Relaxed surfaces of LaSc2Cu9 (R-3m)

Miller indices refer to the conventional cell with roughly a = 5.1 Å, c = 24.2 Å. A slab's termination, or an adsorbate's site, needn't be the most stable one. Unless it was free, the lattice is the bulk crystal's, which may come from another functional.

A (0001) slab (9 Cu, 1 La and 2 Sc atoms), relaxed in r2SCAN with the first 6 atoms held:
12
Lattice="5.0955 0 0 -2.5477 4.4128 0 0 0 21.6702" pbc="T T F"
La 0 0 6.41
Cu 2.548 1.471 6.665
Cu 0 2.942 6.66
Cu 2.548 0.002 8.663
Cu 1.276 2.205 8.663
Cu 3.82 2.205 8.663
Sc 0 0 10.049
Cu 0 2.942 10.597
Sc 2.548 1.471 11.163
Cu 0 1.427 12.458
Cu -1.312 3.699 12.458
Cu 1.312 3.699 12.458

A (0001) slab with CO2H added as an adsorbate (1 C, 9 Cu, 1 H, 1 La, 2 O and 2 Sc atoms), relaxed in r2SCAN with the first 6 atoms held:
16
Lattice="5.0955 0 0 -2.5477 4.4128 0 0 0 21.6702" pbc="T T F"
Cu 0 1.43 6.675
Cu -1.309 3.698 6.675
Cu 1.309 3.698 6.675
Sc 2.548 1.471 8.085
Cu 0 2.942 8.539
Sc 0 0 8.992
Cu 2.548 0.041 10.445
Cu 1.299 2.191 10.429
Cu 3.788 2.183 10.464
Cu 0 2.965 12.338
Cu 2.571 1.45 12.494
La -2.483 4.412 12.925
C 1.867 1.716 14.286
O 1.056 1.026 14.945
O 2.392 2.79 14.995
H 1.938 2.834 15.854

A (0001) slab (9 Cu, 1 La and 2 Sc atoms), relaxed in r2SCAN with the first 6 atoms held:
12
Lattice="5.0955 0 0 -2.5477 4.4128 0 0 0 21.6702" pbc="T T F"
Cu 0 1.43 6.675
Cu -1.309 3.698 6.675
Cu 1.309 3.698 6.675
Sc 2.548 1.471 8.085
Cu 0 2.942 8.539
Sc 0 0 8.992
Cu 2.545 0.018 10.453
Cu 1.291 2.199 10.453
Cu 3.808 2.196 10.453
Cu 0.001 2.941 12.443
Cu 2.548 1.471 12.462
La -2.546 4.412 12.716
